Relaxed structures: Fm-3m NaCl(110) on I-42d AgGaTe2(101)

6 cells of NaCl(110) on 3 of AgGaTe2(101), with [1-14] along [1-3-1]; the film is strained by +0.2% and −1.4% in the plane and +0.7% along its normal. The learned potential PET-MAD placed the film on the substrate, for up to three pairs of terminations. DFT then relaxed up to 6 Å on each side of the interface, with the rest of the substrate held and the rest of the film rigid, and the same atoms of each slab alone.

The interface (24 Ag, 60 Cl, 24 Ga, 60 Na and 48 Te atoms), relaxed in r2SCAN+rVV10:
216
Lattice="9.4794 6.8112 0 -9.4794 6.8112 0 0 0 56" pbc="T T F"
Te 1.66 1.263 7.325
Te -1.5 8.074 7.325
Te 4.82 8.074 7.325
Te -4.727 5.488 8.266
Te 1.593 5.488 8.266
Te -1.567 12.3 8.266
Ga -3.552 3.211 8.536
Ga 2.767 3.211 8.536
Ga -0.392 10.022 8.536
Ga -0.028 0.601 9.194
Ga -3.188 7.412 9.194
Ga 3.132 7.412 9.194
Te -1.456 2.736 9.957
Te -4.615 9.548 9.957
Te 1.704 9.548 9.957
Ag -6.178 4.957 10.573
Ag 0.142 4.957 10.573
Ag 6.461 4.957 10.573
Te -8.048 6.869 11.333
Te -1.728 6.869 11.333
Te 4.592 6.869 11.333
Ag -6.351 8.937 12.037
Ag -0.031 8.937 12.037
Ag 6.289 8.937 12.037
Te -4.74 4.276 12.852
Te 1.58 4.276 12.852
Te -1.58 11.087 12.852
Ga -3.16 6.293 13.452
Ga 3.16 6.293 13.452
Ga 0 13.104 13.452
Te -1.468 1.551 14.152
Te -4.628 8.362 14.152
Te 1.692 8.362 14.152
Ga 0 3.62 14.852
Ga -3.16 10.432 14.852
Ga 3.16 10.432 14.852
Te -1.58 5.638 15.453
Te 4.74 5.638 15.453
Te 1.58 12.449 15.453
Ag -6.32 7.759 16.252
Ag 0 7.759 16.252
Ag 6.32 7.759 16.252
Te 1.468 3.017 16.951
Te -1.692 9.828 16.951
Te 4.628 9.828 16.951
Ag -3.16 5.086 17.651
Ag 3.16 5.086 17.651
Ag 0 11.897 17.651
Te -4.74 7.207 18.45
Te 1.58 7.207 18.45
Te 7.899 7.207 18.45
Ga 0 2.414 19.051
Ga -3.16 9.225 19.051
Ga 3.16 9.225 19.051
Te -1.468 4.483 19.751
Te 4.852 4.483 19.751
Te 1.692 11.294 19.751
Ga -6.32 6.552 20.45
Ga 0 6.552 20.45
Ga 6.32 6.552 20.45
Te 1.58 1.758 21.051
Te -1.58 8.569 21.051
Te 4.74 8.569 21.051
Ag -3.16 3.88 21.85
Ag 3.16 3.88 21.85
Ag 0 10.691 21.85
Te -4.852 5.949 22.55
Te 1.468 5.949 22.55
Te 7.788 5.949 22.55
Ag 0 1.207 23.25
Ag -3.16 8.018 23.25
Ag 3.16 8.018 23.25
Te -4.713 10.128 24.029
Te 1.624 10.195 24.02
Te -1.573 3.365 24.055
Ga 0.05 5.348 24.677
Ga 6.362 5.287 24.693
Ga -6.319 5.394 24.66
Te 4.852 7.365 25.282
Te -1.236 7.553 25.289
Te -7.82 7.453 25.354
Ga -3.216 2.661 25.995
Ga 3.248 2.648 26.051
Ga 0.224 9.627 26.144
Te -4.724 4.742 26.62
Te 1.746 4.768 26.661
Ag -3.365 7.145 26.806
Te -1.565 11.481 26.78
Ag -0.437 0.406 27.091
Ag 2.926 7.308 27.176
Ag -0.133 3.251 27.677
Te -5.193 8.545 28.206
Te -2.325 1.992 28.305
Te 1.345 9.089 28.399
Ag -2.959 10.019 28.633
Ag 3.036 11.228 28.792
Cl -7.606 6.159 30.681
Cl -1.571 8.643 30.732
Cl -4.52 4.052 30.802
Na -3.005 6.338 30.831
Cl 5.213 4.354 30.861
Cl 1.868 6.277 30.888
Na 3.422 8.521 30.895
Na 0.216 10.767 30.879
Na 0.326 4.106 30.991
Na 6.778 6.531 30.961
Na -6.18 8.548 31.008
Cl -1.051 1.832 31.274
Na 0.236 7.482 32.694
Na -2.874 2.978 32.841
Na -6.059 5.15 32.761
Cl -1.356 5.264 32.786
Na 3.495 5.253 32.783
Cl -4.51 7.465 32.818
Cl 5.057 7.539 32.842
Cl 1.84 9.705 32.81
Na -2.921 9.789 32.782
Na 0.424 0.567 32.938
Cl 1.936 2.956 32.907
Cl -1.225 11.995 32.853
Cl -4.458 4.076 34.819
Na 0.279 4.088 34.811
Cl 5.047 4.087 34.831
Cl -7.555 6.301 34.85
Na -2.882 6.35 34.815
Cl 1.86 6.347 34.812
Na 6.635 6.353 34.813
Cl -1.304 8.604 34.79
Na 3.442 8.602 34.819
Na 0.296 10.845 34.833
Cl -1.267 1.804 34.889
Na -5.999 8.623 34.862
Na 0.299 0.663 36.809
Na -2.861 2.934 36.809
Cl 1.879 2.934 36.809
Na -6.021 5.204 36.809
Cl -1.281 5.204 36.809
Na 3.459 5.204 36.809
Cl -4.441 7.474 36.809
Na 0.299 7.474 36.809
Cl 5.039 7.474 36.809
Na -2.861 9.745 36.809
Cl 1.879 9.745 36.809
Cl -1.281 12.015 36.809
Cl -1.281 1.798 38.785
Cl -4.441 4.069 38.785
Na 0.299 4.069 38.785
Cl 5.039 4.069 38.785
Cl -7.601 6.339 38.785
Na -2.861 6.339 38.785
Cl 1.879 6.339 38.785
Na 6.619 6.339 38.785
Na -6.021 8.61 38.785
Cl -1.281 8.61 38.785
Na 3.459 8.61 38.785
Na 0.299 10.88 38.785
Na 0.299 0.663 40.762
Na -2.861 2.934 40.762
Cl 1.879 2.934 40.762
Na -6.021 5.204 40.762
Cl -1.281 5.204 40.762
Na 3.459 5.204 40.762
Cl -4.441 7.474 40.762
Na 0.299 7.474 40.762
Cl 5.039 7.474 40.762
Na -2.861 9.745 40.762
Cl 1.879 9.745 40.762
Cl -1.281 12.015 40.762
Cl -1.281 1.798 42.738
Cl -4.441 4.069 42.738
Na 0.299 4.069 42.738
Cl 5.039 4.069 42.738
Cl -7.601 6.339 42.738
Na -2.861 6.339 42.738
Cl 1.879 6.339 42.738
Na 6.619 6.339 42.738
Na -6.021 8.61 42.738
Cl -1.281 8.61 42.738
Na 3.459 8.61 42.738
Na 0.299 10.88 42.738
Na 0.301 0.662 44.683
Na -2.859 2.932 44.683
Cl 1.876 2.933 44.732
Na -6.019 5.202 44.683
Cl -1.284 5.204 44.732
Na 3.461 5.202 44.683
Cl -4.444 7.474 44.732
Na 0.301 7.473 44.683
Cl 5.036 7.474 44.732
Na -2.859 9.743 44.683
Cl 1.876 9.745 44.732
Cl -1.284 12.015 44.732
Cl -1.284 1.795 46.665
Cl -4.444 4.066 46.665
Cl 5.035 4.066 46.665
Cl -7.604 6.336 46.665
Cl 1.876 6.336 46.665
Cl -1.284 8.606 46.665
Na 0.29 4.069 46.761
Na -2.869 6.34 46.761
Na 6.61 6.34 46.761
Na -6.029 8.61 46.761
Na 3.45 8.61 46.761
Na 0.29 10.881 46.761
Na 0.3 0.659 48.494
Na -2.86 2.929 48.494
Na -6.019 5.2 48.494
Na 3.46 5.2 48.494
Na 0.3 7.47 48.494
Na -2.86 9.74 48.494
Cl 1.869 2.932 48.697
Cl -1.29 5.202 48.697
Cl -4.45 7.473 48.697
Cl 5.029 7.473 48.697
Cl 1.869 9.743 48.697
Cl -1.29 12.013 48.697

The strained slab of Fm-3m NaCl(110) alone (60 Cl and 60 Na atoms), relaxed in r2SCAN+rVV10:
120
Lattice="9.4794 6.8112 0 -9.4794 6.8112 0 0 0 32" pbc="T T F"
Cl -1.279 1.787 7.079
Cl -4.441 4.061 7.078
Cl 5.046 4.058 7.082
Cl -7.597 6.333 7.084
Cl 1.88 6.326 7.077
Cl -1.276 8.602 7.083
Na 0.293 4.059 7.273
Na -2.861 6.34 7.275
Na 6.618 6.335 7.28
Na -6.018 8.609 7.279
Na 3.453 8.602 7.272
Na 0.301 10.88 7.279
Na 0.303 0.658 9.009
Na -2.861 2.928 9.006
Na -6.014 5.195 9.008
Na 3.463 5.198 9.006
Na 0.303 7.464 9.009
Na -2.854 9.737 9.012
Cl 1.879 2.931 9.107
Cl -1.284 5.196 9.107
Cl -4.44 7.468 9.111
Cl 5.037 7.472 9.108
Cl 1.88 9.738 9.111
Cl -1.281 12.011 9.112
Cl -1.277 1.792 11.046
Cl -4.438 4.062 11.048
Cl 5.04 4.061 11.046
Cl -7.598 6.333 11.046
Cl 1.881 6.332 11.045
Cl -1.278 8.603 11.048
Na 0.298 4.061 11.09
Na -2.861 6.334 11.092
Na 6.617 6.335 11.093
Na -6.023 8.603 11.091
Na 3.46 8.606 11.093
Na 0.299 10.876 11.093
Na 0.302 0.657 13.035
Na -2.858 2.928 13.035
Cl 1.882 2.928 13.035
Na -6.018 5.198 13.035
Cl -1.278 5.198 13.035
Na 3.462 5.198 13.035
Cl -4.438 7.469 13.035
Na 0.302 7.469 13.035
Cl 5.041 7.469 13.035
Na -2.858 9.739 13.035
Cl 1.882 9.739 13.035
Cl -1.278 12.009 13.035
Cl -1.278 1.793 15.012
Cl -4.438 4.063 15.012
Na 0.302 4.063 15.012
Cl 5.042 4.063 15.012
Cl -7.598 6.333 15.012
Na -2.858 6.333 15.012
Cl 1.882 6.333 15.012
Na 6.621 6.333 15.012
Na -6.018 8.604 15.012
Cl -1.278 8.604 15.012
Na 3.462 8.604 15.012
Na 0.302 10.874 15.012
Na 0.302 0.657 16.988
Na -2.858 2.928 16.988
Cl 1.882 2.928 16.988
Na -6.018 5.198 16.988
Cl -1.278 5.198 16.988
Na 3.462 5.198 16.988
Cl -4.438 7.469 16.988
Na 0.302 7.469 16.988
Cl 5.041 7.469 16.988
Na -2.858 9.739 16.988
Cl 1.882 9.739 16.988
Cl -1.278 12.009 16.988
Cl -1.278 1.793 18.965
Cl -4.438 4.063 18.965
Na 0.302 4.063 18.965
Cl 5.042 4.063 18.965
Cl -7.598 6.333 18.965
Na -2.858 6.333 18.965
Cl 1.882 6.333 18.965
Na 6.621 6.333 18.965
Na -6.018 8.604 18.965
Cl -1.278 8.604 18.965
Na 3.462 8.604 18.965
Na 0.302 10.874 18.965
Na 0.304 0.656 20.91
Na -2.856 2.926 20.91
Na -6.016 5.197 20.91
Na 3.464 5.197 20.91
Na 0.304 7.467 20.91
Na -2.856 9.737 20.91
Cl 1.879 2.928 20.959
Cl -1.281 5.198 20.959
Cl -4.441 7.468 20.959
Cl 5.038 7.468 20.959
Cl 1.879 9.739 20.959
Cl -1.281 12.009 20.959
Cl -1.281 1.789 22.892
Cl -4.441 4.06 22.892
Cl 5.038 4.06 22.892
Cl -7.601 6.33 22.892
Cl 1.878 6.33 22.892
Cl -1.281 8.601 22.892
Na 0.293 4.064 22.987
Na -2.867 6.334 22.987
Na 6.613 6.334 22.987
Na -6.027 8.604 22.987
Na 3.453 8.604 22.987
Na 0.293 10.875 22.987
Na 0.303 0.653 24.72
Na -2.857 2.923 24.72
Na -6.017 5.194 24.72
Na 3.463 5.194 24.72
Na 0.303 7.464 24.72
Na -2.857 9.735 24.72
Cl 1.872 2.926 24.923
Cl -1.288 5.196 24.923
Cl -4.447 7.467 24.923
Cl 5.032 7.467 24.923
Cl 1.872 9.737 24.923
Cl -1.288 12.008 24.923

The interface (24 Ag, 60 Cl, 24 Ga, 60 Na and 48 Te atoms), relaxed in r2SCAN+rVV10:
216
Lattice="9.4794 6.8112 0 -9.4794 6.8112 0 0 0 56" pbc="T T F"
Te -2.209 4.024 7.134
Te 4.111 4.024 7.134
Te 0.951 10.835 7.134
Ag -0.165 2.561 7.858
Ag -3.325 9.372 7.858
Ag 2.995 9.372 7.858
Ag -6.674 5.405 8.563
Ag -0.354 5.405 8.563
Ag 5.965 5.405 8.563
Te -7.745 8.007 9.045
Te -1.425 8.007 9.045
Te 4.894 8.007 9.045
Ga -3.075 3.361 9.494
Ga 3.245 3.361 9.494
Ga 0.085 10.172 9.494
Te -4.59 5.393 10.31
Te 1.73 5.393 10.31
Te -1.43 12.204 10.31
Ga 0.014 0.698 10.987
Ga -3.146 7.51 10.987
Ga 3.174 7.51 10.987
Te -1.572 2.707 11.575
Te -4.732 9.518 11.575
Te 1.588 9.518 11.575
Ag -6.32 4.827 12.392
Ag 0 4.827 12.392
Ag 6.32 4.827 12.392
Te -8.011 6.896 13.092
Te -1.692 6.896 13.092
Te 4.628 6.896 13.092
Ag -6.32 8.966 13.792
Ag 0 8.966 13.792
Ag 6.32 8.966 13.792
Te -4.74 4.276 14.591
Te 1.58 4.276 14.591
Te -1.58 11.087 14.591
Ga -3.16 6.293 15.191
Ga 3.16 6.293 15.191
Ga 0 13.104 15.191
Te -1.468 1.551 15.891
Te -4.628 8.362 15.891
Te 1.692 8.362 15.891
Ga 0 3.62 16.591
Ga -3.16 10.432 16.591
Ga 3.16 10.432 16.591
Te -1.58 5.638 17.192
Te 4.74 5.638 17.192
Te 1.58 12.449 17.192
Ag -6.32 7.759 17.991
Ag 0 7.759 17.991
Ag 6.32 7.759 17.991
Te 1.468 3.017 18.69
Te -1.692 9.828 18.69
Te 4.628 9.828 18.69
Ag -3.16 5.086 19.39
Ag 3.16 5.086 19.39
Ag 0 11.897 19.39
Te -4.74 7.207 20.189
Te 1.58 7.207 20.189
Te 7.899 7.207 20.189
Ga 0 2.414 20.79
Ga -3.16 9.225 20.79
Ga 3.16 9.225 20.79
Te -1.468 4.483 21.49
Te 4.852 4.483 21.49
Te 1.692 11.294 21.49
Ga -6.32 6.552 22.189
Ga 0 6.552 22.189
Ga 6.32 6.552 22.189
Te 1.58 1.758 22.79
Te -1.58 8.569 22.79
Te 4.74 8.569 22.79
Ag -3.187 3.911 23.607
Ag 3.167 3.898 23.648
Ag -0.014 10.717 23.618
Te -4.906 5.964 24.304
Te 1.433 5.977 24.305
Te 7.765 5.988 24.292
Ag -3.013 7.848 25.044
Ag 0.193 1.056 25.083
Ag 3.359 7.85 25.101
Te -1.459 3.254 25.666
Te 1.711 10.037 25.67
Te -4.574 10.087 25.729
Ga -6.371 5.406 26.43
Ga -0.07 5.398 26.398
Ga 6.328 5.418 26.429
Ga 2.747 2.842 27.049
Ga -3.532 2.831 27.1
Ga -0.342 9.538 27.124
Te -1.611 7.313 27.357
Te 4.825 7.334 27.402
Te -7.865 7.368 27.39
Te -1.227 11.706 28.11
Te 1.686 4.845 28.23
Te -4.799 4.638 28.338
Cl 0.167 7.939 30.921
Cl 0.022 1.028 31.035
Cl -3.02 3.327 30.997
Na -1.437 5.648 31.079
Cl 3.327 5.611 31.143
Na 4.851 7.867 31.137
Cl -3.154 10.052 31.093
Na 1.601 3.298 31.17
Cl -6.306 5.702 31.156
Na -4.688 7.871 31.241
Na 1.69 10.214 31.182
Na -1.573 12.35 31.222
Na 1.679 6.765 32.943
Na -1.475 8.985 32.931
Na -1.492 2.2 32.965
Na 4.828 4.444 33.025
Na -4.634 4.476 32.962
Cl 0.073 4.503 33.015
Cl -3.039 6.714 33.009
Na -7.899 6.776 33.018
Cl 3.268 9.036 33.011
Cl 6.395 6.748 33.065
Cl -6.284 9.018 33.07
Cl 0.066 11.266 33.055
Cl 0.062 1.08 35.027
Cl -3.077 3.341 35
Na 1.65 3.358 35.036
Cl -6.239 5.609 35.01
Na -1.494 5.608 35.029
Cl 3.235 5.618 35.024
Na -4.658 7.871 35.022
Cl 0.09 7.879 34.985
Na 4.815 7.882 35.03
Cl -3.07 10.13 35.015
Na 1.669 10.151 35.028
Na -1.508 12.415 35.042
Na -1.5 2.204 36.995
Na -4.66 4.475 36.995
Cl 0.08 4.475 36.995
Na 4.819 4.475 36.995
Na -7.82 6.745 36.995
Cl -3.08 6.745 36.995
Na 1.659 6.745 36.995
Cl 6.399 6.745 36.995
Cl -6.24 9.016 36.995
Na -1.5 9.016 36.995
Cl 3.239 9.016 36.995
Cl 0.079 11.286 36.995
Cl 0.079 1.069 38.972
Cl -3.08 3.34 38.972
Na 1.659 3.34 38.972
Cl -6.24 5.61 38.972
Na -1.5 5.61 38.972
Cl 3.239 5.61 38.972
Na -4.66 7.88 38.972
Cl 0.079 7.88 38.972
Na 4.819 7.88 38.972
Cl -3.08 10.151 38.972
Na 1.659 10.151 38.972
Na -1.5 12.421 38.972
Na -1.5 2.204 40.948
Na -4.66 4.475 40.948
Cl 0.08 4.475 40.948
Na 4.819 4.475 40.948
Na -7.82 6.745 40.948
Cl -3.08 6.745 40.948
Na 1.659 6.745 40.948
Cl 6.399 6.745 40.948
Cl -6.24 9.016 40.948
Na -1.5 9.016 40.948
Cl 3.239 9.016 40.948
Cl 0.079 11.286 40.948
Cl 0.079 1.069 42.925
Cl -3.08 3.34 42.925
Na 1.659 3.34 42.925
Cl -6.24 5.61 42.925
Na -1.5 5.61 42.925
Cl 3.239 5.61 42.925
Na -4.66 7.88 42.925
Cl 0.079 7.88 42.925
Na 4.819 7.88 42.925
Cl -3.08 10.151 42.925
Na 1.659 10.151 42.925
Na -1.5 12.421 42.925
Na -1.498 2.203 44.87
Na -4.658 4.473 44.87
Cl 0.077 4.475 44.919
Na 4.821 4.473 44.87
Na -7.818 6.744 44.87
Cl -3.083 6.745 44.919
Na 1.661 6.744 44.87
Cl 6.396 6.745 44.919
Cl -6.243 9.015 44.919
Na -1.498 9.014 44.87
Cl 3.236 9.015 44.919
Cl 0.077 11.286 44.919
Cl 0.076 1.066 46.852
Cl -3.084 3.337 46.852
Na 1.651 3.34 46.947
Cl -6.243 5.607 46.852
Na -1.509 5.611 46.947
Cl 3.236 5.607 46.852
Na -4.669 7.881 46.947
Cl 0.076 7.877 46.852
Na 4.811 7.881 46.947
Cl -3.084 10.148 46.852
Na 1.651 10.152 46.947
Na -1.509 12.422 46.947
Na -1.499 2.2 48.68
Na -4.659 4.471 48.68
Na 4.82 4.471 48.68
Na -7.819 6.741 48.68
Na 1.66 6.741 48.68
Na -1.499 9.011 48.68
Cl 0.07 4.473 48.883
Cl -3.09 6.744 48.883
Cl 6.39 6.743 48.883
Cl -6.25 9.014 48.883
Cl 3.23 9.014 48.883
Cl 0.07 11.284 48.883
